Relaxed surfaces of Ti7RuRh5Hg2 (I4mm)

Miller indices refer to the conventional cell with roughly a = 3.0 Å, c = 51.3 Å. A slab's termination, or an adsorbate's site, needn't be the most stable one. Unless it was free, the lattice is the bulk crystal's, which may come from another functional.

A (001) slab (2 Hg, 5 Rh, 1 Ru and 7 Ti atoms, net moment 0.3 μB), relaxed in r2SCAN with the first 9 atoms held:
15
Lattice="2.9966 0 0 0 2.9966 0 0 0 38.5821" pbc="T T F"
Ti 1.498 1.498 12.778
Rh 0 0 14.341
Ti 1.498 1.498 16.114
Rh 0 0 17.868
Ti 1.498 1.498 19.447
Ru 0 0 21.019
Ti 1.498 1.498 22.552
Rh 0 0 24.198
Ti 1.498 1.498 25.82
Hg 0 0 7.441
Ti 1.498 1.498 9.462
Rh 0 0 11.199
Rh 0 0 27.371
Ti 1.498 1.498 29.125
Hg 0 0 31.153

A (107) slab (8 Hg, 20 Rh, 4 Ru and 28 Ti atoms, net moment 2.4 μB), relaxed in r2SCAN with the first 22 atoms held:
60
Lattice="2.9966 0 0 -1.4983 28.3139 0 0 0 25.4429" pbc="T T F"
Rh 0 14.206 10.876
Ti 1.498 26.535 10.953
Hg 0 6.603 11.07
Ti 1.498 19.504 11.376
Hg 1.498 3.802 11.566
Ti 1.498 12.2 11.689
Rh 0 24.472 11.744
Ti 0 1.309 12.185
Rh 0 17.483 12.183
Rh 0 10.194 12.502
Ti 1.498 22.389 12.526
Ti 1.498 15.298 12.925
Rh 0 27.414 12.917
Ti 1.498 7.991 13.236
Ru 0 20.41 13.35
Rh 0 13.096 13.659
Ti 1.498 25.425 13.737
Hg 0 5.493 13.853
Ti 1.498 18.394 14.159
Hg 1.498 2.692 14.35
Ti 1.498 11.09 14.472
Rh 0 23.362 14.527
Ti 1.498 17.551 7.429
Rh 1.498 1.357 7.703
Ru 0 22.578 7.925
Ti 1.498 10.115 8.005
Ti 1.498 27.735 8.105
Hg 0 7.573 8.179
Hg 1.498 4.729 8.353
Rh 0 15.67 8.371
Ti 1.498 20.712 8.503
Ti 1.498 13.538 8.785
Rh 0 25.798 9.061
Rh 0 18.587 9.341
Ti 0 2.411 9.511
Ti 1.498 23.619 9.557
Rh 0 11.465 9.68
Rh 1.498 0.216 10.192
Ti 1.498 16.448 10.26
Ti 1.498 9.133 10.473
Ru 0 21.533 10.56
Rh 0 16.248 14.898
Ti 0 0.17 14.95
Rh 0 9.104 15.235
Ti 1.498 21.21 15.362
Rh 0 26.129 15.729
Ti 1.498 14.025 15.789
Ti 1.498 6.908 15.913
Ru 0 19.139 16.192
Rh 0 11.874 16.351
Ti 1.498 24.124 16.674
Ti 1.498 17.097 16.951
Hg 0 4.579 17.059
Hg 1.498 1.729 17.236
Rh 0 22.036 17.201
Ti 1.498 9.92 17.32
Rh 0 15.062 17.44
Ti 1.498 27.503 17.42
Rh 0 7.984 17.721
Ti 1.498 20.051 18.103

A (105) slab (8 Hg, 20 Rh, 4 Ru and 28 Ti atoms, net moment 2.2 μB), relaxed in r2SCAN with the first 22 atoms held:
60
Lattice="2.9966 0 0 -1.4983 27.3459 0 0 0 25.5367" pbc="T T F"
Rh 0 17.45 10.554
Ti 0 8.58 11.143
Rh 1.498 3.411 11.228
Rh 0 20.456 11.41
Ti 1.498 25.777 11.368
Ti 1.498 15.334 11.509
Rh 1.498 6.456 12.096
Ti 0 1.418 12.219
Hg 0 12.912 12.377
Ti 1.498 18.542 12.423
Rh 0 23.849 12.376
Ti 0 4.561 13.114
Hg 1.498 10.176 13.155
Ru 0 26.879 13.24
Ti 1.498 21.75 13.337
Rh 0 16.629 13.436
Ti 0 7.759 14.025
Rh 1.498 2.59 14.11
Ti 1.498 24.956 14.25
Rh 0 19.635 14.292
Ti 1.498 14.513 14.391
Rh 1.498 5.635 14.978
Hg 1.498 11.503 7.151
Ti 0 6.266 7.291
Ru 1.498 1.132 7.624
Ti 1.498 23.436 7.647
Rh 0 18.145 7.903
Rh 1.498 4.446 8.396
Ti 1.498 26.673 8.392
Ti 0 9.387 8.487
Rh 0 21.649 8.745
Ti 1.498 16.251 8.803
Ti 0 2.315 9.151
Rh 1.498 7.32 9.183
Hg 0 13.786 9.163
Ti 1.498 19.524 9.342
Rh 0 24.652 9.443
Ti 0 5.367 10.178
Hg 1.498 11.132 10.293
Ru 1.498 0.362 10.351
Ti 1.498 22.59 10.562
Ti 0 0.565 15.138
Rh 0 22.989 15.216
Hg 0 11.983 15.251
Ti 1.498 17.73 15.344
Ti 0 3.626 16.209
Ru 0 25.917 16.233
Ti 1.498 20.819 16.256
Hg 1.498 9.339 16.353
Rh 0 15.812 16.373
Ti 0 6.881 16.725
Rh 1.498 1.554 16.935
Ti 1.498 13.751 17.06
Rh 0 18.729 17.112
Ti 1.498 23.921 17.188
Rh 1.498 4.97 17.639
Rh 0 21.944 17.849
Ti 1.498 27.063 17.925
Ti 1.498 16.934 18.241
Hg 0 11.625 18.384

A (105) slab (8 Hg, 20 Rh, 4 Ru and 28 Ti atoms, net moment 0.8 μB), relaxed in r2SCAN with the first 21 atoms held:
60
Lattice="2.9966 0 0 -1.4983 26.6811 0 0 0 26.4215" pbc="T T F"
Ti 0 8.625 11.321
Ru 1.498 0.363 11.429
Ti 1.498 18.668 11.517
Rh 1.498 3.496 11.964
Hg 0 13.065 12.08
Ti 1.498 21.956 12.079
Rh 1.498 6.617 12.498
Ti 1.498 25.241 12.641
Rh 0 16.875 12.731
Hg 1.498 10.43 13.149
Ti 0 1.621 13.164
Rh 0 19.956 13.258
Ti 0 4.843 13.715
Ti 1.498 14.874 13.909
Rh 0 23.433 13.852
Ti 0 8.12 14.275
Ru 0 26.539 14.383
Ti 1.498 18.163 14.471
Rh 1.498 2.991 14.918
Hg 0 12.56 15.034
Ti 1.498 21.451 15.033
Ti 0 5.84 7.739
Rh 0 21.102 7.691
Rh 0 24.192 8.147
Ti 1.498 15.899 8.309
Ti 1.498 19.293 8.487
Ru 1.498 0.843 8.599
Ti 0 9.021 8.631
Rh 1.498 4.17 9.029
Hg 0 13.511 8.983
Ti 1.498 22.523 9.181
Rh 1.498 7.082 9.521
Ti 1.498 25.784 9.544
Rh 0 17.451 9.774
Ti 0 2.146 10.016
Hg 1.498 11.048 10.004
Rh 0 20.436 10.376
Ti 0 5.288 10.721
Ti 1.498 15.392 10.987
Rh 0 23.957 10.956
Rh 1.498 6.021 15.391
Rh 0 16.421 15.641
Ti 1.498 24.734 15.614
Ti 0 1.138 16.185
Hg 1.498 9.987 16.276
Rh 0 19.311 16.278
Ti 1.498 14.408 16.663
Ti 0 4.256 16.91
Rh 0 23.03 16.881
Ti 0 7.563 17.006
Ru 0 26.004 17.398
Ti 1.498 17.53 17.534
Ti 1.498 21.028 17.594
Rh 1.498 2.294 17.841
Rh 1.498 5.79 18.155
Rh 0 15.708 18.321
Hg 0 12.572 18.407
Ti 1.498 24.348 18.689
Ti 0 0.523 19.156
Hg 1.498 8.405 19.421

A (103) slab (8 Hg, 20 Rh, 4 Ru and 28 Ti atoms, net moment 0.1 μB), relaxed in r2SCAN with the first 22 atoms held:
60
Lattice="2.9966 0 0 -1.4983 26.3424 0 0 0 26.4811" pbc="T T F"
Rh 0 21.064 11.185
Rh 0 24.587 11.385
Ru 1.498 1.39 11.565
Rh 1.498 4.563 11.745
Rh 1.498 7.725 11.925
Hg 1.498 11.586 12.145
Ti 1.498 16.088 12.402
Ti 1.498 19.419 12.592
Ti 1.498 22.749 12.781
Ti 1.498 26.077 12.971
Ti 0 2.835 13.148
Ti 0 6.098 13.333
Ti 0 9.418 13.523
Hg 0 13.915 13.779
Rh 0 17.774 13.999
Rh 0 20.894 14.176
Rh 0 24.416 14.377
Ru 1.498 1.219 14.556
Rh 1.498 4.393 14.737
Rh 1.498 7.554 14.917
Hg 1.498 11.416 15.137
Ti 1.498 15.918 15.394
Ti 0 6.489 7.295
Hg 0 15.178 7.34
Ti 0 9.749 7.838
Rh 0 17.953 8.313
Rh 0 21.433 8.415
Rh 0 24.548 8.586
Ru 1.498 1.551 8.7
Rh 1.498 4.927 8.746
Rh 1.498 7.905 8.943
Hg 1.498 11.94 8.977
Ti 1.498 19.658 9.417
Ti 1.498 16.344 9.636
Ti 1.498 22.944 9.762
Ti 1.498 26.257 9.824
Ti 0 3.008 9.954
Ti 0 6.206 10.297
Ti 0 9.568 10.584
Hg 0 14.064 10.665
Rh 0 18.026 11.072
Ti 1.498 19.258 15.581
Ti 1.498 22.603 15.786
Ti 1.498 25.913 15.99
Ti 0 2.71 16.202
Ti 0 9.211 16.32
Ti 0 5.92 16.591
Hg 0 13.532 16.977
Rh 0 17.6 16.963
Rh 0 20.635 17.191
Rh 0 24.379 17.459
Ru 1.498 1.047 17.612
Rh 1.498 4.053 17.712
Rh 1.498 7.589 17.668
Ti 1.498 15.751 18.11
Ti 1.498 22.445 18.374
Hg 1.498 10.489 18.509
Ti 1.498 19.007 18.618
Ti 1.498 25.893 19.09
Ti 0 2.443 19.22
